Relaxed structures from a DFT study of an N vacancy near the interface of Si2N2O on Si(001)

They can include metastable forms and reference structures, such as a clean host or a free molecule. Learned potentials proposed many of the starting structures, and made any amorphous part.

A periodic cell (H16N99O50Si322, charge -1), relaxed in HSE06:
487
Lattice="11.5491 11.5491 0 -11.5491 11.5491 0 -0.0578 0.2343 28.0609" pbc="T T T"
O -4.217 7.543 0.077
O 7.357 7.484 0.092
N -3.707 11.714 0.079
N 11.329 11.765 0.167
N -8.07 14.837 0.382
N 3.517 14.965 0.376
Si 6.56 11.51 0.649
Si 1.613 11.675 0.586
Si -2.061 15.418 0.648
Si -2.028 3.906 0.737
Si -5.286 11.551 0.729
Si -5.68 7.652 0.842
Si 5.899 7.631 0.862
Si 1.376 7.715 0.913
Si -2.208 11.691 0.923
Si -10.168 11.859 0.891
Si -6.484 15.236 0.946
Si 1.334 19.26 0.902
Si -1.066 7.776 1.02
Si 9.712 11.647 0.979
Si 5.106 15.275 0.983
Si -1.093 19.335 1.016
Si 2.063 3.981 1.149
Si 2.022 15.522 1.123
Si 1.943 9.75 2.017
Si -9.671 9.768 2.03
Si -1.92 5.852 2.113
Si -5.674 9.649 2.109
Si 5.973 9.655 2.078
Si 5.784 13.344 2.115
Si -1.905 17.365 2.061
Si 5.583 5.707 2.185
Si -1.804 9.706 2.171
Si -5.852 13.379 2.195
Si 1.59 13.473 2.219
Si 5.597 17.289 2.199
Si -2.031 2.051 2.259
Si -2.102 13.61 2.252
Si -1.798 21.22 2.253
Si 1.642 2.059 2.424
Si 1.92 5.938 2.374
Si 1.888 17.479 2.362
Si -7.697 9.724 3.404
Si 3.918 9.729 3.376
Si 3.724 13.403 3.405
Si -3.899 17.334 3.428
Si -3.907 5.814 3.462
Si -3.782 9.627 3.518
Si 0.081 9.764 3.549
Si -7.81 13.479 3.548
Si -0.073 5.76 3.614
Si 7.781 9.614 3.565
Si -3.981 13.547 3.611
Si 7.605 13.527 3.587
Si -0.09 17.311 3.607
Si 0.083 21.281 3.615
Si 3.826 5.915 3.694
Si -0.21 13.547 3.655
Si 3.805 17.46 3.674
Si -0.212 2.029 3.758
Si 3.795 15.385 4.812
Si -3.894 3.926 4.895
Si 3.803 3.888 4.905
Si -3.877 7.724 4.893
Si -0.023 7.781 4.881
Si -7.72 7.868 4.925
Si 3.863 7.88 4.917
Si -7.753 11.575 4.901
Si -3.873 11.572 4.895
Si 3.808 11.578 4.864
Si 7.688 11.573 4.91
Si -3.905 15.484 4.91
Si -3.871 19.235 4.892
Si -0.03 19.301 4.919
Si -0.053 11.616 4.976
Si 11.5 11.608 5.018
Si -0.07 15.444 4.999
Si -0.083 3.935 5.064
Si 5.738 11.604 6.241
Si 1.914 15.425 6.246
Si 5.708 15.46 6.215
Si -2.025 3.928 6.339
Si 1.906 3.899 6.298
Si -5.796 7.793 6.284
Si -1.952 7.757 6.274
Si 1.907 7.789 6.257
Si 5.768 7.787 6.292
Si -9.644 11.609 6.313
Si -5.809 11.596 6.25
Si -1.984 11.585 6.309
Si 1.905 11.608 6.273
Si 9.566 11.585 6.336
Si -5.824 15.486 6.267
Si -2.004 15.458 6.308
Si -1.96 19.288 6.292
Si 1.899 19.319 6.284
Si 1.916 5.838 7.617
Si 5.723 5.839 7.647
Si 1.884 9.696 7.646
Si -5.799 13.547 7.608
Si 1.912 13.533 7.635
Si 5.746 13.549 7.598
Si 1.921 17.353 7.604
Si 5.715 17.373 7.61
Si 1.91 1.99 7.663
Si -1.975 5.846 7.674
Si -5.804 9.712 7.658
Si -1.981 9.674 7.672
Si 5.751 9.716 7.651
Si 9.563 9.665 7.684
Si -1.976 13.529 7.652
Si 9.572 13.536 7.667
Si -1.964 17.367 7.669
Si 1.881 21.235 7.666
Si -0.031 1.997 9.002
Si -3.916 5.828 9.007
Si -0.01 5.805 8.983
Si 3.806 5.823 9.015
Si -7.732 9.709 9.02
Si -3.901 9.715 9.042
Si -0.032 9.688 9.013
Si 3.818 9.711 9.008
Si 7.644 9.716 9.048
Si -3.898 13.546 9.006
Si -0.028 13.541 8.984
Si 7.644 13.55 9.007
Si -7.71 13.567 8.997
Si 3.834 13.565 8.983
Si -0.002 17.337 8.977
Si -3.9 17.371 9.018
Si 3.811 17.359 9
Si -0.036 21.232 9.025
Si -0.008 7.724 10.322
Si -3.915 7.758 10.346
Si 3.814 7.758 10.331
Si 7.641 7.756 10.35
Si -0.003 19.261 10.32
Si 3.817 19.296 10.326
Si -0.016 3.9 10.398
Si -0.025 11.639 10.358
Si 11.523 11.638 10.367
Si -7.719 11.67 10.368
Si -3.896 11.66 10.401
Si 3.829 11.67 10.359
Si 7.651 11.663 10.403
Si -3.893 15.443 10.408
Si -0.015 15.438 10.393
Si 3.809 15.449 10.407
Si 7.654 15.45 10.403
Si -7.742 15.454 10.415
Si -1.948 7.729 11.632
Si -1.942 19.274 11.634
Si -5.835 7.728 11.701
Si 5.716 7.724 11.7
Si 1.907 7.76 11.694
Si -9.642 11.712 11.724
Si -1.942 11.652 11.722
Si 1.905 11.71 11.717
Si 9.605 11.654 11.726
Si 1.912 19.305 11.691
Si -1.947 3.894 11.761
Si 1.886 3.9 11.816
Si -5.826 11.675 11.771
Si 5.72 11.676 11.767
Si -5.822 15.43 11.787
Si -1.944 15.437 11.761
Si 1.888 15.445 11.809
Si 5.727 15.432 11.783
Si -1.932 9.655 12.947
Si -1.924 21.203 12.945
Si -9.641 9.741 12.955
Si -5.855 9.677 12.988
Si 1.897 9.742 12.954
Si 5.694 9.675 12.981
Si -1.978 5.862 13.058
Si 1.918 5.873 13.117
Si -5.808 17.367 13.109
Si -1.979 17.406 13.057
Si 1.918 17.419 13.111
Si 5.743 17.369 13.107
Si -1.898 1.983 13.176
Si -1.898 13.527 13.177
Si 5.716 13.561 13.247
Si -9.663 13.546 13.265
Si 1.885 13.543 13.257
Si -5.833 13.559 13.253
Si 7.667 9.546 14.2
Si -3.885 9.551 14.211
Si -7.774 9.702 14.344
Si 3.771 9.696 14.332
Si -0.008 9.829 14.282
Si 0.002 21.378 14.277
Si -0.06 5.999 14.391
Si -0.059 17.545 14.386
Si -3.878 5.787 14.463
Si 3.851 5.802 14.511
Si -3.82 13.489 14.527
Si 7.728 13.493 14.522
Si -3.88 17.328 14.464
Si 3.85 17.357 14.504
Si -0.036 2.044 14.692
Si -7.76 13.535 14.712
Si 3.788 13.535 14.701
Si -0.036 13.59 14.687
Si -3.889 11.372 15.605
Si 7.661 11.37 15.589
Si -3.95 7.758 15.735
Si 3.774 7.807 15.72
Si -0.029 8.005 15.674
Si -3.947 19.304 15.725
Si 3.78 19.358 15.724
Si -0.017 19.553 15.666
Si 0.002 15.744 15.845
Si -3.735 3.9 15.894
Si 0.002 4.199 15.853
Si -7.743 11.442 15.921
Si 3.799 11.438 15.901
Si -0.111 11.498 15.946
Si -3.736 15.443 15.9
Si -0.101 23.045 15.944
Si 3.816 4.004 16.092
Si 3.811 15.556 16.076
Si -2.002 8.237 16.923
Si -5.694 10.697 16.923
Si 5.847 10.691 16.892
Si -1.992 19.778 16.903
Si 1.851 7.872 17.086
Si -5.893 8.182 17.067
Si 5.656 8.177 17.054
Si 1.858 19.421 17.088
Si -2.181 11.13 17.182
Si 9.372 11.124 17.158
Si -5.641 15.206 17.249
Si 5.899 15.224 17.226
Si -1.823 4.444 17.312
Si 1.804 4.649 17.331
Si -9.71 11.107 17.273
Si 1.835 11.106 17.256
Si -1.818 15.981 17.307
Si 1.806 16.199 17.316
N 1.684 6.311 18.031
N 1.908 9.451 17.982
N 9.108 9.597 18.039
O -2.267 12.551 18.036
O 9.297 12.555 18
N 1.695 17.856 18.023
N 1.917 20.999 17.99
N -2.448 9.603 18.063
H -1.502 3.368 18.271
N -5.438 13.738 18.29
N 6.097 13.747 18.252
H -1.506 14.91 18.274
O -6.215 7.26 18.426
O 5.335 7.253 18.413
O 1.508 3.496 18.481
Si -1.781 6.604 18.477
O 1.504 15.049 18.464
Si -1.769 18.142 18.457
N -9.597 12.205 18.622
N 1.949 12.211 18.596
N -5.227 16.235 18.636
N 6.321 16.245 18.621
Si 6.159 12.049 18.723
Si -5.366 12.045 18.771
N -3.275 7.183 19.127
N -3.277 18.716 19.083
Si 1.744 2.21 19.429
Si 5.511 5.976 19.422
Si 1.745 13.761 19.405
Si 5.514 17.527 19.428
Si -3.236 8.878 19.509
Si 8.311 8.86 19.469
Si -2.689 13.001 19.526
Si 8.859 13.008 19.482
Si -4.889 14.813 19.531
Si 6.657 14.812 19.496
N -0.527 7.063 19.648
N -6.673 11.224 19.632
N 4.861 11.213 19.597
N -0.515 18.595 19.634
Si 1.116 6.571 19.687
Si 1.66 9.465 19.688
Si -8.217 11.895 19.731
Si 3.322 11.895 19.712
Si 1.13 18.103 19.681
Si 1.677 21.005 19.699
H -3.63 6.702 19.946
O -4.727 9.401 19.946
O 6.828 9.4 19.92
N -4.032 12.025 19.936
N 7.503 12.034 19.869
N 3.389 13.606 19.943
H -3.636 18.237 19.902
N 4.114 5.14 19.993
O 0.086 9.663 20.032
N -8.165 13.604 19.978
N -3.293 14.56 19.998
N 8.257 14.567 19.958
N 4.123 16.676 19.992
O 0.101 21.202 20.04
N 2.115 7.922 20.338
N 2.125 19.455 20.337
O 10.132 12.721 20.439
O -1.412 12.707 20.474
N -9 10.624 20.631
N 2.511 10.646 20.614
Si -0.698 8.418 20.731
Si 5.526 10.021 20.745
Si -7.422 14.973 20.668
Si 4.134 14.96 20.654
Si -0.692 19.947 20.715
N 1.343 5.322 20.778
O -5.285 6.487 20.839
Si -6.014 10.033 20.783
O 5.726 14.669 20.83
N 1.359 16.853 20.773
O -5.275 18.032 20.823
N 0.813 2.498 20.931
N 0.83 14.034 20.91
O -5.832 14.687 20.858
N -2.308 20.35 20.93
N -2.305 8.85 20.974
Si 3.001 5.487 21.236
Si 3.013 17.013 21.237
N 4.738 8.6 21.422
N -6.808 8.613 21.459
Si -0.695 2.068 21.587
Si 7.504 11.888 21.586
Si -0.671 13.624 21.595
Si -3.106 3.261 21.674
Si -4.025 11.904 21.668
Si -3.083 14.817 21.714
O -1.498 3.493 21.779
Si 1.344 3.909 21.786
Si 3.088 8.15 21.806
O -1.472 15.054 21.767
Si 1.358 15.434 21.78
Si 3.09 19.677 21.807
N 3.059 3.894 21.869
N 3.075 15.418 21.87
N -5.504 11.15 22.02
N 6.031 11.153 21.978
H -3.848 4.433 22.119
Si -5.628 7.469 22.122
Si 5.911 7.457 22.102
H -3.819 15.998 22.143
O -0.009 8.173 22.18
O -0.035 19.715 22.181
Si -9.112 10.758 22.312
Si 2.417 10.804 22.293
N 8.719 10.978 22.336
N 3.066 6.597 22.508
Si -2.835 9.314 22.546
Si 8.693 9.295 22.474
N -2.845 10.999 22.475
N -3.463 13.336 22.548
N 8.053 13.317 22.478
N 3.09 18.125 22.499
N 7.173 8.487 22.727
O 3.613 11.772 22.678
N -4.359 8.487 22.764
O -10.453 11.441 22.833
O -7.914 11.655 22.829
O 1.093 11.424 22.925
N -8.995 9.223 22.996
N 2.62 9.284 22.991
N -0.786 1.42 23.204
Si 5.126 11.919 23.187
N -0.747 13.012 23.213
Si -6.386 11.862 23.275
N 5.151 13.628 23.343
N 0.801 4.26 23.43
Si 9.15 12.267 23.401
N -6.382 13.577 23.376
H -5.501 14.068 23.443
H 6.031 14.118 23.413
N 0.798 15.769 23.409
N -6.156 6.422 23.488
N 5.38 6.409 23.464
Si -2.33 12.304 23.495
H -4.755 8.827 23.64
H 6.799 8.814 23.617
Si -0.421 8.06 23.745
Si -0.468 19.581 23.737
Si 0.826 1.095 23.883
O -3.592 6.055 23.867
N -1.012 6.496 23.95
N -1.751 9.139 23.943
N -9.348 13.688 23.944
O -3.631 17.623 23.865
N -1.038 18.013 23.917
N -1.812 20.665 23.908
Si 3.781 5.977 23.982
Si 0.807 12.644 23.97
N 2.191 13.686 24.02
Si 3.788 17.531 23.984
Si -7.671 14.155 24.3
Si 3.858 14.192 24.285
N 3.494 4.321 24.421
Si -0.231 5.097 24.426
N 3.472 15.891 24.431
Si -0.286 16.583 24.364
Si -4.999 6.065 24.645
Si 2.206 9.343 24.646
Si -5.039 17.534 24.627
Si 1.894 3.688 24.666
Si 1.868 15.275 24.73
Si 2.133 20.849 24.65
Si -2.337 5.95 24.837
N 0.935 8.161 24.805
N 5.407 11.412 24.782
Si -2.363 17.484 24.812
N 0.853 19.671 24.843
H -9.927 10.606 24.934
N -6.04 11.36 24.859
N 8.545 11.579 24.903
N -1.672 4.363 25.034
H 1.749 10.664 24.995
N -1.735 15.894 24.973
H 5.266 10.464 25.097
N -2.618 11.697 25.099
H -6.292 10.432 25.173
Si 9.222 10.041 25.273
O -5.05 16.05 25.257
O 6.543 16.149 25.333
N 3.236 6.774 25.416
Si -2.077 10.067 25.382
O -10.967 12.266 25.444
N 3.202 18.333 25.396
O 0.399 12.305 25.503
O -5.044 7.31 25.704
O 3.463 9.289 25.741
O 6.438 7.152 25.768
O -8.177 9.297 25.766
N 0.733 16.917 25.784
N 0.7 5.506 25.861
Si 1.54 6.957 25.866
N -7.412 13.629 25.948
N 4.231 13.731 25.942
Si 1.504 18.432 25.854
Si 5.473 12.582 26.029
O 8.096 9.208 26.112
Si -6.078 12.552 26.104
N 6.923 13.554 26.105
O -2.643 6.7 26.244
O -3.271 9.281 26.197
N -4.645 13.502 26.19
O -2.624 18.26 26.217
N 1.646 3.23 26.329
O -0.71 10.109 26.297
N 9.826 13.298 26.321
Si -1.992 14.864 26.337
O -1.116 22.044 26.266
Si 8.29 12.552 26.363
N 1.702 14.712 26.386
Si -1.769 3.441 26.461
Si 10.996 12.029 26.538
Si -2.994 12.714 26.546
Si -3.783 7.812 26.603
Si -4.721 15.162 26.616
Si 6.902 15.207 26.628
Si -3.839 19.27 26.597
Si 3.559 7.937 26.653
Si 3.497 19.481 26.654
Si -0.127 11.569 26.862
Si -8.598 13.959 27.135
Si 3.078 14.03 27.157
Si 0.729 15.821 27.234
Si 0.816 4.404 27.253
N -3.149 3.888 27.389
N 1.996 7.647 27.389
O 5.528 11.686 27.397
N -3.247 15.55 27.375
N 1.942 19.135 27.382
O -6.339 11.732 27.498
N -1.464 12.31 27.535
N -0.834 15.332 27.575
O -5.83 15.75 27.597
N -0.741 3.986 27.708
O -6.88 7.988 27.727
H -1.512 8.045 27.665
O 4.71 8.022 27.745
O 5.832 15.751 27.662
H -1.548 19.72 27.665
O 2.84 12.549 27.827
O -9.169 12.555 27.782
N 8.164 11.861 27.999
